Relaxed structures: I41md NbAs(001) on I-42m Cu2CdGeTe4(001)

13 cells of NbAs(001) on 4 of Cu2CdGeTe4(001), with [320] along [100]; the film is strained by −1.2% and −1.2% in the plane and +1.4% along its normal. The learned potential PET-MAD placed the film on the substrate, for up to three pairs of terminations. DFT then relaxed up to 6 Å on each side of the interface, with the rest of the substrate held and the rest of the film rigid, and the same atoms of each slab alone.

The interface (52 As, 16 Cd, 32 Cu, 16 Ge, 52 Nb and 64 Te atoms), relaxed in r2SCAN+rVV10:
232
Lattice="12.3054 0 0 0 12.3054 0 0 0 46.08" pbc="T T F"
Cu 3.08 0.031 6.689
Cu 9.232 0.031 6.689
Te 4.927 1.585 6.729
Te 11.08 1.585 6.729
Te 1.264 4.595 6.731
Te 7.417 4.595 6.731
Cu 3.08 6.184 6.689
Cu 9.232 6.184 6.689
Te 4.927 7.737 6.729
Te 11.08 7.737 6.729
Te 1.264 10.747 6.731
Te 7.417 10.747 6.731
Cd 3.074 3.067 8.304
Cd 9.227 3.067 8.304
Cd 3.074 9.22 8.304
Cd 9.227 9.22 8.304
Ge 6.15 6.15 8.42
Ge 12.302 6.15 8.42
Ge 6.15 12.302 8.42
Ge 12.302 12.302 8.42
Te 1.471 1.457 10.03
Te 7.623 1.457 10.03
Te 4.674 4.692 10.027
Te 10.827 4.692 10.027
Te 1.471 7.609 10.03
Te 7.623 7.609 10.03
Te 4.674 10.845 10.027
Te 10.827 10.845 10.027
Cu 3.076 0 11.362
Cu 9.229 0 11.362
Cu 0 3.076 11.362
Cu 6.153 3.076 11.362
Cu 3.076 6.153 11.362
Cu 9.229 6.153 11.362
Cu 0 9.229 11.362
Cu 6.153 9.229 11.362
Te 4.527 1.626 12.702
Te 10.679 1.626 12.702
Te 1.626 4.527 12.702
Te 7.779 4.527 12.702
Te 4.527 7.779 12.702
Te 10.679 7.779 12.702
Te 1.626 10.679 12.702
Te 7.779 10.679 12.702
Cd 0 0 14.346
Cd 6.153 0 14.346
Ge 3.076 3.076 14.346
Ge 9.229 3.076 14.346
Cd 0 6.153 14.346
Cd 6.153 6.153 14.346
Ge 3.076 9.229 14.346
Ge 9.229 9.229 14.346
Te 1.626 1.626 15.99
Te 7.779 1.626 15.99
Te 4.527 4.527 15.99
Te 10.679 4.527 15.99
Te 1.626 7.779 15.99
Te 7.779 7.779 15.99
Te 4.527 10.679 15.99
Te 10.679 10.679 15.99
Cu 3.076 0 17.331
Cu 9.229 0 17.331
Cu 0 3.076 17.331
Cu 6.153 3.076 17.331
Cu 3.076 6.153 17.331
Cu 9.229 6.153 17.331
Cu 0 9.229 17.331
Cu 6.153 9.229 17.331
Te 4.702 1.45 18.671
Te 10.855 1.45 18.671
Te 1.45 4.702 18.671
Te 7.603 4.702 18.671
Te 4.702 7.603 18.671
Te 10.855 7.603 18.671
Te 1.45 10.855 18.671
Te 7.603 10.855 18.671
Ge 0 0 20.315
Ge 6.153 0 20.315
Cd 3.076 3.076 20.315
Cd 9.229 3.076 20.315
Ge 0 6.153 20.315
Ge 6.153 6.153 20.315
Cd 3.076 9.229 20.315
Cd 9.229 9.229 20.315
Te 1.45 1.45 21.959
Te 7.603 1.45 21.959
Te 4.702 4.702 21.959
Te 10.855 4.702 21.959
Te 1.45 7.603 21.959
Te 7.603 7.603 21.959
Te 4.702 10.855 21.959
Te 10.855 10.855 21.959
Cu 3.076 0 23.3
Cu 9.229 0 23.3
Cu 0 3.076 23.3
Cu 6.153 3.076 23.3
Cu 3.076 6.153 23.3
Cu 9.229 6.153 23.3
Cu 0 9.229 23.3
Cu 6.153 9.229 23.3
Te 8.027 10.43 24.4
Te 4.254 1.882 24.646
Te 10.699 7.777 24.627
Te 4.227 8.141 24.636
Te 1.797 4.346 24.674
Te 1.614 10.608 24.738
Cd 6.293 0.146 24.818
Te 10.447 1.934 24.773
Te 7.653 4.565 24.928
Cd 0.676 0.897 25.022
Cd 5.09 5.615 25.31
Cd 11.476 5.097 25.362
Ge 9.087 9.115 26.426
Cu 5.086 1.658 27.239
Cu 10.491 2.98 27.202
Te 7.737 1.013 27.322
Te 1.58 7.06 27.31
Cu 4.103 8.622 27.282
Te 4.682 11.416 27.332
Ge 8.203 3.677 27.443
Ge 2.172 10.042 27.388
Te 6.547 8.008 27.529
Te 4.216 4.008 27.61
Te 10.805 11.223 27.715
Te 1.53 1.148 27.819
Ge 0.042 4.178 27.924
Te 9.822 6.78 27.989
Cu 0.015 8.88 28.046
Nb 6.606 2.569 29.471
Nb 5.671 9.977 29.531
Nb 3.766 0.617 29.587
Nb 11.534 1.501 29.602
Nb 9.6 4.454 29.611
Nb 0.903 11.16 29.572
Nb 8.68 11.943 29.604
Nb 1.995 3.363 29.655
Nb 0.001 6.299 29.654
Nb 2.815 8.16 29.662
Nb 10.38 9.13 29.832
Nb 4.849 5.353 29.869
Nb 7.688 7.212 29.893
As 6.217 0.11 30.487
As 9.063 2.035 30.525
As 2.436 5.8 30.634
As 3.323 10.547 30.571
As 4.348 2.907 30.698
As 11.915 3.9 30.659
As 7.206 4.81 30.693
As 5.186 7.735 30.681
As 0.479 8.703 30.665
As 8.017 9.666 30.659
As 1.482 1.084 30.81
As 10.947 11.535 30.783
As 10.041 6.715 30.882
Nb 7.623 1.067 32.53
Nb 4.784 11.504 32.546
Nb 10.443 2.971 32.597
Nb 1.002 4.875 32.62
Nb 3.815 6.762 32.642
Nb 6.669 8.654 32.645
Nb 1.939 9.618 32.602
Nb 0.043 0.155 32.713
Nb 2.907 2.04 32.695
Nb 5.727 3.913 32.65
Nb 8.555 5.778 32.73
Nb 11.437 7.738 32.707
Nb 9.498 10.538 32.666
As 9.951 0.614 33.636
As 5.288 1.533 33.624
As 8.087 3.402 33.637
As 3.366 4.402 33.649
As 6.18 6.291 33.648
As 1.485 7.247 33.641
As 4.3 9.149 33.623
As 7.121 11.035 33.62
As 2.443 11.964 33.646
As 0.512 2.526 33.656
As 10.951 5.327 33.658
As 9.028 8.179 33.662
As 11.891 10.092 33.665
Nb 6.2 0.136 35.62
Nb 1.468 1.083 35.62
Nb 9.04 2.029 35.62
Nb 4.307 2.976 35.62
Nb 11.88 3.922 35.62
Nb 7.147 4.869 35.62
Nb 2.414 5.816 35.62
Nb 9.987 6.762 35.62
Nb 5.254 7.709 35.62
Nb 0.521 8.655 35.62
Nb 8.094 9.602 35.62
Nb 3.361 10.548 35.62
Nb 10.933 11.495 35.62
As 3.834 0.611 36.615
As 11.406 1.557 36.615
As 6.673 2.504 36.615
As 1.94 3.45 36.615
As 9.513 4.397 36.615
As 4.78 5.344 36.615
As 0.047 6.29 36.615
As 7.62 7.237 36.615
As 2.887 8.183 36.615
As 10.46 9.13 36.615
As 5.727 10.076 36.615
As 0.994 11.023 36.615
As 8.566 11.97 36.615
Nb 9.986 0.614 38.615
Nb 5.253 1.56 38.615
Nb 0.52 2.507 38.615
Nb 8.093 3.453 38.615
Nb 3.36 4.4 38.615
Nb 10.932 5.346 38.615
Nb 6.2 6.293 38.615
Nb 1.467 7.239 38.615
Nb 9.039 8.186 38.615
Nb 4.306 9.133 38.615
Nb 11.879 10.079 38.615
Nb 7.146 11.026 38.615
Nb 2.413 11.972 38.615
As 0.045 0.14 39.569
As 7.618 1.087 39.569
As 2.885 2.034 39.569
As 10.457 2.98 39.569
As 5.725 3.927 39.569
As 0.992 4.873 39.569
As 8.564 5.82 39.569
As 3.832 6.766 39.569
As 11.404 7.713 39.569
As 6.671 8.66 39.569
As 1.938 9.606 39.569
As 9.511 10.553 39.569
As 4.778 11.499 39.569

The strained slab of I41md NbAs(001) alone (52 As and 52 Nb atoms), relaxed in r2SCAN+rVV10:
104
Lattice="12.3054 0 0 0 12.3054 0 0 0 23.04" pbc="T T F"
Nb 3.806 0.631 6.56
Nb 6.616 2.579 6.585
Nb 9.411 4.487 6.598
Nb 4.838 5.178 6.636
Nb 7.71 7.072 6.602
Nb 10.521 8.991 6.58
Nb 0.997 10.952 6.559
Nb 1.976 3.32 6.739
Nb 0 6.384 6.652
Nb 11.428 1.472 6.814
Nb 2.851 8.218 6.754
Nb 5.713 10.074 6.829
Nb 8.567 11.93 6.806
As 11.852 3.944 7.319
As 2.417 5.769 7.338
As 5.279 7.61 7.332
As 6.162 0.193 7.436
As 9.002 2.066 7.384
As 8.138 9.49 7.389
As 1.5 0.97 7.531
As 3.319 10.59 7.5
As 10.964 11.37 7.466
As 4.319 2.899 7.586
As 7.135 4.831 7.614
As 9.995 6.733 7.603
As 0.507 8.67 7.582
Nb 7.625 1.054 9.441
Nb 10.462 2.942 9.408
Nb 0.995 4.833 9.392
Nb 3.831 6.725 9.397
Nb 6.67 8.615 9.412
Nb 0.042 0.091 9.479
Nb 2.883 1.985 9.51
Nb 5.723 3.881 9.531
Nb 8.567 5.781 9.532
Nb 11.408 7.676 9.527
Nb 1.946 9.576 9.504
Nb 9.506 10.503 9.45
Nb 4.783 11.467 9.462
As 7.147 10.983 10.45
As 9.981 0.578 10.451
As 5.264 1.508 10.475
As 0.506 2.477 10.451
As 8.111 3.399 10.468
As 3.339 4.374 10.458
As 10.953 5.288 10.461
As 6.179 6.27 10.463
As 1.486 7.186 10.456
As 9.023 8.158 10.47
As 4.32 9.084 10.45
As 11.87 10.046 10.478
As 2.416 11.931 10.478
Nb 6.2 0.1 12.432
Nb 1.467 1.046 12.432
Nb 9.039 1.993 12.432
Nb 4.307 2.939 12.432
Nb 11.879 3.886 12.432
Nb 7.146 4.833 12.432
Nb 2.413 5.779 12.432
Nb 9.986 6.726 12.432
Nb 5.253 7.672 12.432
Nb 0.52 8.619 12.432
Nb 8.093 9.565 12.432
Nb 3.36 10.512 12.432
Nb 10.933 11.459 12.432
As 3.833 0.574 13.427
As 11.405 1.521 13.427
As 6.673 2.467 13.427
As 1.94 3.414 13.427
As 9.512 4.361 13.427
As 4.779 5.307 13.427
As 0.047 6.254 13.427
As 7.619 7.2 13.427
As 2.886 8.147 13.427
As 10.459 9.093 13.427
As 5.726 10.04 13.427
As 0.993 10.987 13.427
As 8.566 11.933 13.427
Nb 9.985 0.577 15.427
Nb 5.252 1.524 15.427
Nb 0.519 2.47 15.427
Nb 8.092 3.417 15.427
Nb 3.359 4.363 15.427
Nb 10.932 5.31 15.427
Nb 6.199 6.256 15.427
Nb 1.466 7.203 15.427
Nb 9.039 8.15 15.427
Nb 4.306 9.096 15.427
Nb 11.878 10.043 15.427
Nb 7.145 10.989 15.427
Nb 2.413 11.936 15.427
As 0.044 0.104 16.381
As 7.617 1.051 16.381
As 2.884 1.997 16.381
As 10.457 2.944 16.381
As 5.724 3.89 16.381
As 0.991 4.837 16.381
As 8.564 5.784 16.381
As 3.831 6.73 16.381
As 11.403 7.677 16.381
As 6.67 8.623 16.381
As 1.938 9.57 16.381
As 9.51 10.516 16.381
As 4.777 11.463 16.381
